Relaxed point defects in CaY2Se4 (I-42d)

Each is one defect in a periodic cell, named by the atoms that it adds and removes. Nearby atoms may have rearranged, and its site needn't be the most stable one. Unless it was free, the lattice is the bulk crystal's, which may come from another functional.

One Se vacancy (Ca8Se31Y16, charge +2), loosely relaxed in r2SCAN+rVV10:
55
Lattice="-8.7181 8.7181 0 8.7181 8.7181 0 0 8.7181 -8.7304" pbc="T T T"
Ca 0.008 17.336 -8.69
Se -5.901 16.821 -8.22
Se 2.817 16.826 -8.181
Se -2.787 18.062 -8.229
Se 5.94 18.052 -8.217
Y 3.266 10.895 -7.608
Y -3.268 15.244 -7.641
Y 5.39 15.243 -7.621
Y 3.428 19.589 -7.491
Se -2.788 12.441 -7.069
Se -5.941 13.675 -7.102
Se 2.808 13.708 -7.069
Se -2.794 21.17 -7.082
Ca 0.005 13.105 -6.588
Ca -0.017 21.884 -6.434
Se 0.64 19.093 -6.275
Se 0.639 10.278 -6.111
Se -0.64 7.209 -6.043
Se -0.622 15.91 -6.013
Y -6.521 16.301 -5.464
Y -2.17 18.563 -5.478
Y -2.16 9.831 -5.44
Y 2.195 16.273 -5.45
Se -3.724 15.889 -4.902
Se 5.021 15.902 -4.86
Se -4.962 10.259 -4.787
Se 3.74 10.289 -4.844
Ca -4.363 13.105 -4.383
Ca 4.357 13.092 -4.397
Se -1.549 12.442 -3.854
Se -7.164 13.704 -3.852
Se 1.575 13.711 -3.858
Se 7.144 12.446 -3.828
Y 1.072 10.885 -3.456
Y -1.069 6.546 -3.262
Y -1.053 15.219 -3.264
Y 1.042 19.611 -3.345
Se 1.543 8.105 -2.716
Se 1.554 16.834 -2.713
Se -1.576 18.045 -2.704
Se -1.473 9.431 -2.607
Ca -4.328 8.716 -2.175
Ca 4.316 8.75 -2.163
Se -3.661 5.866 -1.7
Se -5.045 11.53 -1.654
Se -3.689 14.654 -1.668
Se 3.236 11.507 -1.505
Y 2.197 5.458 -1.105
Y 6.536 11.924 -1.084
Y -2.354 11.961 -1.133
Y 2.305 14.349 -1.131
Se 0.603 2.769 -0.576
Se -0.606 5.883 -0.504
Se -0.47 14.237 -0.548
Ca -0.006 17.36 -0.036

One Se vacancy (Ca8Se31Y16, charge +1, atomic moments summing to 0.4 μB), loosely relaxed in r2SCAN+rVV10:
55
Lattice="-8.7181 8.7181 0 8.7181 8.7181 0 0 8.7181 -8.7304" pbc="T T T"
Se -5.913 16.813 -8.21
Se 2.803 16.828 -8.193
Se 5.939 18.047 -8.22
Se -2.791 18.052 -8.228
Y 3.274 10.89 -7.617
Y 5.412 15.235 -7.642
Y -3.259 15.251 -7.647
Y 3.413 19.587 -7.524
Se -2.794 12.453 -7.082
Se -5.956 13.657 -7.115
Se 2.798 13.695 -7.073
Se -2.785 21.166 -7.092
Ca -0.001 13.094 -6.569
Ca -0.018 21.862 -6.456
Se 0.64 19.073 -6.215
Se -0.635 7.194 -6.028
Se 0.634 10.289 -6.041
Se -0.625 15.904 -6.016
Y -6.53 16.329 -5.453
Y 2.186 16.286 -5.463
Y -2.176 18.549 -5.48
Y -2.152 9.807 -5.445
Se -3.735 15.874 -4.908
Se 4.995 15.872 -4.891
Se -4.962 10.256 -4.81
Se 3.736 10.28 -4.85
Ca -4.363 13.088 -4.368
Ca 4.344 13.074 -4.387
Se -1.567 12.448 -3.862
Se -7.157 13.703 -3.855
Se 7.144 12.443 -3.835
Se 1.564 13.701 -3.84
Y -1.087 6.536 -3.26
Y 1.004 10.897 -3.286
Y -1.071 15.222 -3.264
Y 1.074 19.613 -3.328
Se 1.545 8.107 -2.707
Se -1.558 9.338 -2.694
Se 1.556 16.831 -2.719
Se -1.571 18.045 -2.71
Ca -4.346 8.724 -2.193
Ca 4.329 8.742 -2.174
Se -3.683 5.894 -1.696
Se -3.701 14.641 -1.671
Se -4.99 11.527 -1.645
Se 3.422 11.519 -1.541
Y 2.193 5.451 -1.104
Y -2.187 11.926 -1.124
Y 6.521 11.942 -1.096
Y 2.27 14.318 -1.124
Se 0.606 2.776 -0.563
Se -0.603 5.921 -0.502
Se -0.511 14.386 -0.527
Ca 0.004 8.738 -0.032
Ca -0.006 17.38 -0.02

One Ca vacancy (Ca7Se32Y16, charge -2), relaxed in r2SCAN+rVV10:
55
Lattice="-8.7181 8.7181 0 8.7181 8.7181 0 0 8.7181 -8.7304" pbc="T T T"
Se -5.93 16.803 -8.24
Se 2.786 16.809 -8.22
Se -2.784 18.071 -8.226
Se 5.935 18.072 -8.247
Y 3.147 10.856 -7.668
Y -3.322 15.288 -7.672
Y 5.557 15.295 -7.681
Y 3.327 19.583 -7.653
Se -2.793 12.484 -7.092
Se -5.93 13.675 -7.083
Se 2.789 13.693 -7.058
Se -2.797 21.189 -7.064
Ca 0.003 21.804 -6.551
Ca -0.004 13.074 -6.548
Se -0.631 7.144 -5.972
Se 0.625 10.298 -5.992
Se -0.634 15.869 -5.997
Se 0.629 19.007 -6.021
Y -2.143 9.787 -5.529
Y 2.183 16.306 -5.475
Y -6.575 16.37 -5.526
Y -2.183 18.562 -5.476
Se -4.944 10.282 -4.889
Se 3.734 10.295 -4.909
Se -3.767 15.882 -4.914
Se 4.99 15.87 -4.93
Ca -4.357 13.082 -4.365
Ca 4.361 13.08 -4.364
Se -1.559 12.498 -3.836
Se 7.147 12.459 -3.808
Se -7.149 13.668 -3.841
Se 1.581 13.701 -3.817
Y -1.104 6.535 -3.255
Y 1.108 10.901 -3.272
Y -1.045 15.292 -3.202
Y 1.055 19.585 -3.225
Se 1.581 16.821 -2.762
Se -1.583 18.06 -2.757
Se 1.571 8.096 -2.734
Se -1.575 9.348 -2.732
Ca -4.363 8.724 -2.199
Ca 4.367 8.718 -2.196
Se -3.747 5.926 -1.694
Se 3.741 11.518 -1.673
Se -3.759 14.644 -1.668
Se -4.961 11.516 -1.645
Y 2.148 5.419 -1.081
Y 6.583 11.84 -1.061
Y -2.145 12.026 -1.081
Y 2.141 14.304 -1.063
Se 0.649 2.796 -0.504
Se -0.632 5.933 -0.505
Se 0.639 11.508 -0.523
Se -0.639 14.648 -0.482
Ca -0.003 8.722 -0.004

One Y vacancy (Ca8Se32Y15, charge -3), relaxed in r2SCAN+rVV10:
55
Lattice="-8.7181 8.7181 0 8.7181 8.7181 0 0 8.7181 -8.7304" pbc="T T T"
Ca -8.611 17.485 -8.686
Se -5.868 16.738 -8.246
Se 2.814 16.876 -8.239
Se -2.694 18.015 -8.223
Se 5.971 18.038 -8.22
Y -3.26 15.277 -7.652
Y 5.459 15.232 -7.643
Y 3.279 19.616 -7.631
Se -2.755 12.477 -7.067
Se -2.706 21.223 -7.059
Se -5.909 13.643 -7.038
Se 2.841 13.786 -7.026
Ca 0.102 13.034 -6.585
Ca 0.032 21.801 -6.522
Se -0.59 7.158 -6.003
Se 0.53 10.27 -5.985
Se -0.609 15.822 -6.009
Se 0.581 18.985 -6.015
Y 2.221 7.789 -5.502
Y 2.201 16.303 -5.516
Y -2.297 18.604 -5.501
Y -2.194 9.772 -5.449
Se -4.988 10.25 -4.905
Se -3.744 15.849 -4.907
Se 5.013 15.873 -4.887
Se 3.68 10.257 -4.827
Ca 4.308 13.033 -4.526
Ca -4.386 13.04 -4.316
Se -1.581 12.471 -3.777
Se 7.115 12.484 -3.846
Se -7.176 13.709 -3.841
Se 1.574 13.691 -3.8
Y -1.074 6.535 -3.263
Y -7.631 10.904 -3.265
Y 1.067 10.895 -3.291
Y -1.065 15.258 -3.259
Se 1.569 16.825 -2.754
Se -1.592 18.05 -2.758
Se 1.53 8.098 -2.711
Se -1.615 9.32 -2.699
Ca 4.33 8.755 -2.227
Ca -4.407 8.757 -2.034
Se -3.713 5.923 -1.68
Se -5.049 11.534 -1.703
Se -3.754 14.665 -1.659
Se 3.727 11.545 -1.625
Y -2.192 3.295 -1.104
Y 2.217 5.283 -1.042
Y -2.3 11.904 -1.045
Y 2.199 14.22 -1.035
Se 0.538 2.809 -0.576
Se -0.585 5.921 -0.52
Se 0.585 11.532 -0.544
Se -0.604 14.697 -0.51
Ca 0.035 8.713 -0.019

One interstitial Se atom (Ca8Se33Y16, charge -2), loosely relaxed in r2SCAN+rVV10:
57
Lattice="-8.7181 8.7181 0 8.7181 8.7181 0 0 8.7181 -8.7304" pbc="T T T"
Ca 0.003 8.724 -8.636
Se -5.992 16.791 -8.07
Se 2.854 16.874 -8.069
Se -2.822 18.009 -8.085
Se 6.001 18.094 -8.067
Y 3.224 10.935 -7.589
Y 5.504 15.207 -7.599
Y -3.359 15.287 -7.617
Y 3.383 19.59 -7.585
Se -2.78 12.543 -7.097
Se -5.931 13.619 -7.097
Se 2.84 13.762 -7.114
Se -2.841 21.106 -7.111
Ca -0.013 13.348 -6.807
Ca 0.017 21.549 -6.824
Se 0.692 10.807 -6.299
Se 7.994 15.367 -6.297
Se -0.655 15.951 -6.02
Se 0.653 18.938 -6.047
Y 2.183 16.319 -5.423
Y -2.177 18.56 -5.421
Y -2.066 10.168 -5.331
Y -6.605 15.986 -5.329
Se 3.776 10.259 -4.886
Se -3.74 15.837 -4.858
Se 4.931 15.859 -4.884
Se -4.959 10.292 -4.835
Se 0.024 8.703 -4.411
Ca 4.355 13.061 -4.414
Ca -4.356 13.067 -4.305
Se 7.135 12.469 -3.879
Se 1.596 13.685 -3.88
Se -1.558 12.521 -3.825
Se -7.15 13.639 -3.843
Y -1.41 6.626 -3.419
Y 1.404 10.801 -3.402
Y -1.102 15.264 -3.3
Y 1.099 19.606 -3.32
Se 1.502 16.793 -2.705
Se -1.511 18.08 -2.7
Se -2.036 9.421 -2.458
Se 2.047 8.023 -2.429
Ca -4.589 8.699 -1.96
Ca 4.597 8.729 -1.912
Se -3.81 5.922 -1.641
Se 3.802 11.504 -1.633
Se -5.049 11.553 -1.614
Se -3.67 14.592 -1.631
Y -2.154 3.346 -1.128
Y 2.221 5.515 -1.137
Y -2.224 11.911 -1.132
Y 2.151 14.093 -1.136
Se 0.582 2.843 -0.665
Se -0.655 5.998 -0.651
Se 0.654 11.45 -0.672
Se -0.571 14.601 -0.644
Ca 0.013 8.72 -0.079

One interstitial Se atom (Ca8Se33Y16, charge -1, atomic moments summing to 0.7 μB), loosely relaxed in r2SCAN+rVV10:
57
Lattice="-8.7181 8.7181 0 8.7181 8.7181 0 0 8.7181 -8.7304" pbc="T T T"
Ca -0.015 17.465 -8.653
Se -5.96 16.794 -8.233
Se 5.955 18.125 -8.176
Se -2.846 18.053 -8.098
Se 2.891 16.863 -8.02
Y -3.241 15.261 -7.679
Y 3.23 10.902 -7.61
Y 5.411 15.256 -7.648
Y 3.39 19.603 -7.594
Se -2.796 12.502 -7.081
Se -5.919 13.644 -7.117
Se 2.785 13.71 -7.103
Se -2.845 21.161 -7.099
Ca -0.033 13.226 -6.683
Ca -0.023 21.741 -6.667
Se 0.63 10.59 -6.288
Se 7.9 15.7 -6.326
Se -0.631 15.94 -6.035
Se 0.633 19.014 -6.046
Y -6.397 16.037 -5.575
Y -1.988 9.86 -5.375
Y 2.172 16.325 -5.407
Y -2.175 18.599 -5.435
Se 3.705 10.195 -4.87
Se -4.928 10.265 -4.853
Se -3.686 15.819 -4.885
Se 4.924 15.839 -4.869
Ca 4.324 13.027 -4.422
Ca -4.327 13.033 -4.316
Se 0.372 8.445 -4.145
Se 7.132 12.469 -3.884
Se -7.138 13.745 -3.886
Se 1.574 13.698 -3.884
Se -1.536 12.441 -3.849
Y -1.424 6.558 -3.377
Y -7.58 10.928 -3.336
Y 1.28 10.881 -3.298
Y -1.102 15.231 -3.313
Se 1.49 16.818 -2.72
Se -1.508 18.08 -2.733
Se -1.907 9.408 -2.474
Se 1.889 8.152 -2.084
Ca -4.529 8.713 -2.103
Ca 4.556 8.756 -2.084
Se -3.802 5.915 -1.668
Se 3.761 11.532 -1.662
Se -3.738 14.62 -1.668
Se -5.032 11.544 -1.629
Y -2.175 3.319 -1.11
Y 2.166 5.437 -1.123
Y -2.203 11.941 -1.115
Y 2.139 14.138 -1.132
Se 0.594 2.858 -0.662
Se -0.682 5.977 -0.599
Se 0.639 11.512 -0.571
Se -0.612 14.613 -0.631
Ca 8.69 8.739 -0.024

One interstitial Ca atom (Ca9Se32Y16, charge +2), loosely relaxed in r2SCAN+rVV10:
57
Lattice="-8.7181 8.7181 0 8.7181 8.7181 0 0 8.7181 -8.7304" pbc="T T T"
Ca 0.017 17.43 -8.676
Se 5.894 17.978 -8.364
Se -5.906 16.83 -8.232
Se 2.787 16.76 -8.244
Se -2.768 18.088 -8.249
Y 5.334 15.172 -7.765
Y -3.197 15.265 -7.65
Y -5.433 19.617 -7.657
Y 3.233 19.593 -7.667
Se -5.907 13.714 -7.09
Se 2.775 13.658 -7.114
Se -2.801 21.197 -7.024
Se -2.838 12.35 -6.826
Ca -0.02 13.058 -6.524
Ca 0.053 21.76 -6.544
Se -0.552 7.043 -6.053
Se 0.582 10.264 -6.054
Se 0.586 18.993 -6.062
Se -0.637 15.867 -6.029
Y -2.069 9.285 -5.759
Y 2.12 7.833 -5.493
Y 2.184 16.166 -5.502
Y -2.195 18.616 -5.483
Se 3.611 18.612 -5.082
Se 5.054 15.722 -4.954
Se -3.725 16.124 -4.994
Se 3.68 10.344 -4.891
Ca -4.62 13.66 -4.535
Ca 4.414 13.037 -4.332
Se 1.719 13.75 -3.861
Ca -3.344 11.279 -3.842
Se 7.16 12.436 -3.805
Se -7.26 13.706 -3.814
Se -1.226 12.755 -3.616
Y -1.104 6.487 -3.257
Y 1.13 10.962 -3.292
Y 1 19.594 -3.304
Y -0.934 15.441 -3.222
Se -1.647 9.375 -2.858
Se 1.492 8.142 -2.717
Se 1.571 16.831 -2.72
Se -1.582 18.13 -2.71
Ca 4.331 8.727 -2.226
Ca -4.393 8.595 -2.049
Se -3.781 14.63 -1.786
Se -4.955 11.496 -1.674
Se 3.746 11.519 -1.652
Se -3.71 5.869 -1.643
Y 2.123 5.513 -1.092
Y 2.188 14.178 -1.083
Y -2.189 3.257 -1.046
Y -2.044 12.099 -0.932
Se 0.641 2.823 -0.54
Se -0.665 5.911 -0.481
Se 0.673 11.509 -0.512
Se -0.616 14.671 -0.478
Ca 0.045 17.458 -0.101

One interstitial Ca atom (Ca9Se32Y16, charge +1, atomic moments summing to 0.7 μB), loosely relaxed in r2SCAN+rVV10:
57
Lattice="-8.7181 8.7181 0 8.7181 8.7181 0 0 8.7181 -8.7304" pbc="T T T"
Ca -0.006 17.431 -8.706
Se 5.875 18.021 -8.394
Se -5.916 16.819 -8.236
Se 2.768 16.767 -8.243
Se -2.779 18.084 -8.237
Y 5.371 15.237 -7.725
Y -5.451 19.617 -7.664
Y 3.251 19.585 -7.667
Y -3.197 15.257 -7.643
Se -5.909 13.701 -7.084
Se 2.771 13.658 -7.119
Se -2.804 21.21 -7.026
Se -2.836 12.371 -6.852
Ca -0.025 13.049 -6.525
Ca 0.051 21.755 -6.536
Se -0.529 7.013 -6.052
Se 0.58 10.254 -6.072
Se 0.56 18.988 -6.068
Se -0.634 15.86 -6.028
Y -2.117 9.26 -5.737
Y 2.111 7.831 -5.501
Y 2.186 16.174 -5.502
Y -2.209 18.621 -5.487
Se 3.57 18.642 -5.06
Se -3.735 16.112 -4.987
Se 3.674 10.348 -4.893
Se 5.022 15.715 -4.93
Ca -4.593 13.624 -4.51
Ca 4.417 13.035 -4.332
Ca -3.282 11.25 -3.873
Se 1.72 13.745 -3.869
Se 7.166 12.444 -3.804
Se -7.236 13.684 -3.798
Se -1.225 12.781 -3.612
Y -1.08 6.542 -3.288
Y 1.093 10.954 -3.305
Y 1.018 19.586 -3.311
Y -0.925 15.447 -3.22
Se -1.627 9.341 -2.821
Se 1.517 8.141 -2.723
Se 1.58 16.824 -2.714
Se -1.579 18.129 -2.728
Ca 4.34 8.728 -2.219
Ca -4.375 8.601 -2.039
Se -3.774 14.639 -1.76
Se -4.936 11.49 -1.683
Se 3.735 11.518 -1.661
Se -3.717 5.863 -1.628
Y -2.184 3.263 -1.054
Y 2.131 5.51 -1.088
Y 2.189 14.165 -1.088
Y -2.063 12.127 -0.94
Se 0.651 2.812 -0.548
Se -0.661 5.906 -0.483
Se 0.664 11.51 -0.518
Se -0.605 14.68 -0.486
Ca 0.025 17.46 -0.083

One interstitial Y atom (Ca8Se32Y17, charge +3), relaxed in r2SCAN+rVV10:
57
Lattice="-8.7181 8.7181 0 8.7181 8.7181 0 0 8.7181 -8.7304" pbc="T T T"
Ca 0.067 17.4 -8.665
Se -2.732 18.106 -8.279
Se -5.946 16.817 -8.182
Se 2.852 16.765 -8.199
Se 5.978 18.073 -7.99
Y 5.333 15.067 -7.756
Y -3.381 15.46 -7.69
Y -5.368 19.586 -7.693
Y 3.248 19.561 -7.618
Se -2.816 12.808 -7.271
Se 2.843 13.632 -7.092
Se -5.922 13.655 -7.044
Se -2.801 21.104 -7.028
Ca 0.132 13.206 -6.651
Ca 0.068 21.503 -6.684
Se -0.413 6.671 -6.026
Se 0.385 10.22 -5.964
Se -0.636 15.897 -6
Se 0.74 18.886 -5.956
Y 2.159 16.267 -5.466
Y -2.106 8.48 -5.446
Y -2.197 11.137 -5.447
Y -6.497 16.27 -5.42
Y -2.176 18.492 -5.442
Se -4.744 10.223 -4.921
Se 3.633 10.18 -4.928
Se 4.818 15.446 -4.861
Se -3.709 15.897 -4.884
Ca 4.311 12.82 -4.231
Ca -4.483 13.212 -4.217
Se 7.174 12.381 -3.861
Se -7.188 13.632 -3.782
Se 1.577 13.658 -3.841
Se -1.532 12.804 -3.628
Y 1.122 10.841 -3.272
Y -0.963 15.451 -3.199
Y 1.028 19.589 -3.196
Y -0.965 6.334 -3.112
Se -1.592 9.364 -2.881
Se 1.523 8.045 -2.689
Se 1.602 16.818 -2.703
Se -1.612 18.101 -2.607
Ca -4.339 8.702 -2.185
Ca 4.304 8.681 -2.222
Se -3.715 5.904 -1.66
Se -4.972 11.493 -1.689
Se -3.77 14.633 -1.696
Se 3.763 11.455 -1.605
Y 2.188 5.42 -1.074
Y 6.565 11.956 -1.126
Y 2.189 14.133 -1.078
Y -2.192 11.964 -1.035
Se 0.614 11.453 -0.555
Se 0.631 2.776 -0.465
Se -0.626 14.62 -0.497
Se -0.571 5.912 -0.448
Ca 0.004 17.419 -0.006

One interstitial Y atom (Ca8Se32Y17, charge +2, atomic moments summing to 0.9 μB), loosely relaxed in r2SCAN+rVV10:
57
Lattice="-8.7181 8.7181 0 8.7181 8.7181 0 0 8.7181 -8.7304" pbc="T T T"
Ca 0.027 17.396 -8.71
Ca 8.7 17.389 -8.698
Se -5.954 16.841 -8.192
Se 2.819 16.78 -8.21
Se -2.751 18.138 -8.209
Se 5.977 18.026 -7.965
Y 5.342 15.139 -7.695
Y -3.425 15.5 -7.705
Y -5.356 19.593 -7.665
Y 3.221 19.56 -7.634
Se -2.848 12.871 -7.405
Se 2.829 13.631 -7.104
Se -5.933 13.658 -7.059
Se -2.802 21.141 -7.033
Ca 0.123 13.218 -6.654
Ca 0.054 21.541 -6.661
Se -0.413 6.731 -6.054
Se 0.408 10.199 -5.96
Se -0.655 15.899 -6.01
Se 0.737 18.901 -5.952
Y -2.239 11.114 -5.749
Y 2.131 16.275 -5.477
Y -6.494 16.24 -5.438
Y -2.171 18.508 -5.411
Y -2.024 8.531 -5.142
Se 3.646 10.192 -4.907
Se -4.726 10.257 -4.907
Se 4.759 15.52 -4.905
Se -3.709 15.882 -4.878
Ca 4.318 12.87 -4.248
Ca -4.435 13.182 -4.18
Se 7.177 12.363 -3.871
Se -7.149 13.6 -3.785
Se 1.56 13.636 -3.848
Se -1.561 12.662 -3.714
Y 1.072 10.837 -3.261
Y -0.901 6.318 -3.16
Y -7.672 10.854 -3.187
Y -0.997 15.352 -3.222
Se 1.56 8.039 -2.72
Se 1.598 16.805 -2.72
Se -1.533 9.34 -2.609
Se -1.601 18.048 -2.611
Ca -4.35 8.702 -2.174
Ca 4.316 8.675 -2.215
Se -3.731 5.926 -1.681
Se -4.97 11.493 -1.667
Se -3.745 14.634 -1.671
Se 3.761 11.456 -1.62
Y 6.578 11.92 -1.165
Y 2.2 5.427 -1.076
Y 2.195 14.141 -1.097
Y -2.179 11.988 -1.039
Se 0.63 2.751 -0.461
Se -0.555 5.903 -0.463
Se 0.641 11.47 -0.521
Se -0.612 14.601 -0.52

Se in place of one Ca atom (Ca7Se33Y16, charge +2), relaxed in r2SCAN+rVV10:
56
Lattice="-8.7181 8.7181 0 8.7181 8.7181 0 0 8.7181 -8.7304" pbc="T T T"
Se -6.289 17.001 -8.297
Se 6.348 17.898 -8.28
Se 2.955 16.946 -8.239
Se -3.015 17.922 -8.172
Y 3.208 10.941 -7.581
Y -3.075 15.089 -7.579
Y 5.557 15.208 -7.618
Y 3.047 19.757 -7.578
Se -2.814 12.302 -7.054
Se 2.781 13.745 -7.111
Se -5.912 13.837 -7.061
Se -2.774 21.131 -7.116
Ca 0.017 13.031 -6.492
Ca -0.012 21.848 -6.492
Se -0.593 15.882 -6.051
Se 0.599 18.996 -6.064
Se -0.628 7.142 -5.895
Se 0.644 10.299 -5.915
Y 2.256 16.357 -5.543
Y -2.196 18.489 -5.536
Y 2.134 7.682 -5.437
Y -2.113 9.758 -5.416
Se -4.989 10.268 -4.906
Se 3.759 10.266 -4.851
Se -3.727 15.874 -4.921
Se 4.989 15.866 -4.884
Ca -4.359 13.068 -4.366
Ca 4.371 13.069 -4.376
Se 1.589 13.709 -3.854
Se -1.564 12.433 -3.809
Se 7.153 12.431 -3.839
Se -7.138 13.712 -3.808
Y -7.614 10.946 -3.329
Y -1.1 15.204 -3.32
Y -1.11 6.487 -3.213
Y 1.122 10.931 -3.225
Se 1.527 16.798 -2.774
Se 1.553 8.112 -2.658
Se -1.585 18.045 -2.745
Se -1.59 9.308 -2.626
Ca -4.407 8.713 -2.174
Ca 4.364 8.713 -2.182
Se -3.639 14.631 -1.667
Se -3.711 5.937 -1.608
Se -5.085 11.52 -1.645
Se 3.703 11.493 -1.589
Y 2.294 5.615 -1.125
Y -2.292 11.837 -1.133
Y 6.488 11.971 -1.1
Y 2.213 14.188 -1.111
Se -0.007 17.456 -0.566
Se 0.493 2.616 -0.506
Se -0.53 5.795 -0.475
Se 0.534 11.626 -0.493
Se -0.498 14.814 -0.484
Ca -0.01 8.709 -0.035

Se in place of one Ca atom (Ca7Se33Y16, charge -2), relaxed in r2SCAN+rVV10:
56
Lattice="-8.7181 8.7181 0 8.7181 8.7181 0 0 8.7181 -8.7304" pbc="T T T"
Se -1.105 9.645 -8.35
Se -2.803 17.997 -8.262
Se -5.951 16.808 -8.224
Se 2.629 16.771 -8.184
Se 5.364 17.723 -8.242
Y -3.342 15.24 -7.671
Y -5.483 19.557 -7.673
Y 5.523 15.017 -7.602
Y 3.144 19.61 -7.645
Se -2.821 12.435 -7.096
Se -5.952 13.693 -7.084
Se -2.745 21.038 -7.053
Se 2.844 13.66 -7.044
Ca 0.021 13.048 -6.533
Ca 0.01 21.791 -6.515
Se -0.632 7.121 -5.976
Se -0.621 15.832 -5.992
Se 0.629 18.993 -6.016
Se 0.78 10.337 -5.862
Y -2.057 9.774 -5.682
Y -6.572 16.341 -5.517
Y -2.158 18.486 -5.523
Y 2.189 16.264 -5.431
Se -4.929 10.239 -4.937
Se 3.823 10.279 -4.895
Se -3.766 15.836 -4.928
Se 4.995 15.807 -4.9
Ca -4.324 13.029 -4.361
Ca 4.394 13.041 -4.274
Se -1.519 12.514 -3.85
Se 7.202 12.474 -3.819
Se -7.101 13.681 -3.849
Se 1.616 13.712 -3.792
Y -1.114 6.546 -3.261
Y -7.608 10.873 -3.256
Y 1.216 10.915 -3.204
Y -1.039 15.287 -3.187
Se -1.556 9.366 -2.785
Se -1.575 18.059 -2.828
Se 1.573 8.082 -2.728
Se 1.584 16.831 -2.728
Ca 4.381 8.693 -2.348
Ca -4.326 8.709 -2.244
Se -3.757 5.915 -1.679
Se -4.884 11.481 -1.679
Se -3.74 14.631 -1.676
Se 3.786 11.488 -1.634
Y -2.008 3.208 -1.054
Y 2.194 5.494 -1.094
Y -2.118 11.982 -1.139
Y 2.13 14.36 -1.049
Se 0.839 2.973 -0.555
Se -0.639 5.929 -0.51
Se 0.64 11.498 -0.491
Se -0.661 14.603 -0.467
Ca -0.061 8.712 -0.068

Se in place of one Ca atom (Ca7Se33Y16, charge -4), loosely relaxed in r2SCAN+rVV10:
56
Lattice="-8.7181 8.7181 0 8.7181 8.7181 0 0 8.7181 -8.7304" pbc="T T T"
Ca -0.029 17.621 -8.588
Se -5.765 16.622 -8.208
Se 2.687 16.893 -8.224
Se 5.74 17.908 -8.181
Se -2.788 18.09 -8.226
Y 2.515 10.686 -7.91
Y 5.656 15.147 -7.654
Y -3.205 15.258 -7.722
Y 3.318 19.582 -7.647
Se -2.718 12.406 -7.156
Se -5.897 13.601 -7.056
Se 2.886 13.703 -7.08
Se -2.628 21.191 -6.971
Ca 0.018 13.116 -6.475
Ca 0.095 21.77 -6.372
Se -0.593 7.126 -5.963
Se -0.626 15.846 -5.973
Se 0.513 10.332 -5.889
Se 0.647 18.999 -5.895
Y 2.214 16.193 -5.55
Y -2.191 9.735 -5.531
Y -6.517 16.284 -5.511
Y -2.221 18.649 -5.547
Se 3.657 10.267 -5.068
Se -4.916 10.238 -4.912
Se -3.767 15.768 -4.947
Se 5.02 15.8 -4.938
Ca -4.424 13.021 -4.303
Ca 4.39 12.983 -4.349
Se -1.618 12.485 -3.796
Se 1.6 13.621 -3.831
Se -7.162 13.695 -3.764
Se 7.147 12.379 -3.653
Y -1.206 6.51 -3.248
Y 1.145 10.897 -3.245
Y -1.045 15.215 -3.202
Y -7.681 10.733 -2.887
Se 1.66 16.672 -2.902
Se -1.722 17.904 -2.943
Se 1.573 8.156 -2.786
Se -1.586 9.35 -2.759
Ca -4.353 8.678 -2.255
Ca 4.34 8.679 -2.283
Se -3.795 5.931 -1.726
Se 3.822 11.459 -1.673
Se -4.981 11.392 -1.645
Se -3.777 14.61 -1.639
Y 2.113 5.858 -1.056
Y 2.167 14.265 -1.054
Y -2.19 11.938 -1.033
Y 6.828 11.311 -0.922
Se 0.696 3.652 -0.516
Se -0.73 6.34 -0.527
Se 0.664 11.552 -0.524
Se -0.64 14.583 -0.503
Se 0.265 0.725 -0.44

Se in place of one Ca atom (Ca7Se33Y16, charge +1, atomic moments summing to 0.7 μB), relaxed in r2SCAN+rVV10:
56
Lattice="-8.7181 8.7181 0 8.7181 8.7181 0 0 8.7181 -8.7304" pbc="T T T"
Se -6.199 16.966 -8.311
Se 6.171 17.929 -8.298
Se 2.911 16.916 -8.238
Se -2.941 17.95 -8.209
Y 3.21 10.931 -7.603
Y -3.081 15.12 -7.605
Y 5.532 15.222 -7.636
Y 3.087 19.73 -7.595
Se -2.794 12.345 -7.063
Se 2.781 13.728 -7.112
Se -5.914 13.812 -7.069
Se -2.777 21.143 -7.117
Ca 0.015 13.031 -6.499
Ca -0.003 21.841 -6.509
Se -0.606 15.871 -6.053
Se 0.608 19.004 -6.069
Se -0.631 7.143 -5.895
Se 0.641 10.29 -5.915
Y 2.23 16.316 -5.531
Y -2.202 18.532 -5.521
Y 2.151 7.669 -5.45
Y -2.139 9.764 -5.448
Se -4.966 10.274 -4.926
Se 3.747 10.277 -4.871
Se -3.741 15.872 -4.942
Se 4.991 15.857 -4.901
Ca -4.359 13.069 -4.369
Ca 4.363 13.07 -4.367
Se -1.561 12.464 -3.793
Se 7.145 12.451 -3.836
Se -7.147 13.681 -3.8
Se 1.584 13.689 -3.846
Y -1.046 15.267 -3.283
Y 1.045 19.597 -3.294
Y -1.108 6.495 -3.214
Y 1.107 10.927 -3.225
Se 1.574 16.8 -2.851
Se -1.586 18.06 -2.806
Se 1.567 8.11 -2.677
Se -1.585 9.315 -2.662
Ca -4.409 8.711 -2.223
Ca 4.392 8.716 -2.204
Se -5.089 11.514 -1.653
Se -3.635 14.627 -1.677
Se -3.71 5.936 -1.625
Se 3.7 11.498 -1.611
Y 2.292 5.617 -1.129
Y -2.293 11.809 -1.129
Y 6.5 11.913 -1.107
Y 2.206 14.237 -1.113
Se -0.531 5.806 -0.489
Se 0.536 11.621 -0.506
Se 0.501 2.599 -0.44
Se -0.497 14.844 -0.427
Se 0.005 17.456 -0.148
Ca -0.008 8.71 -0.031
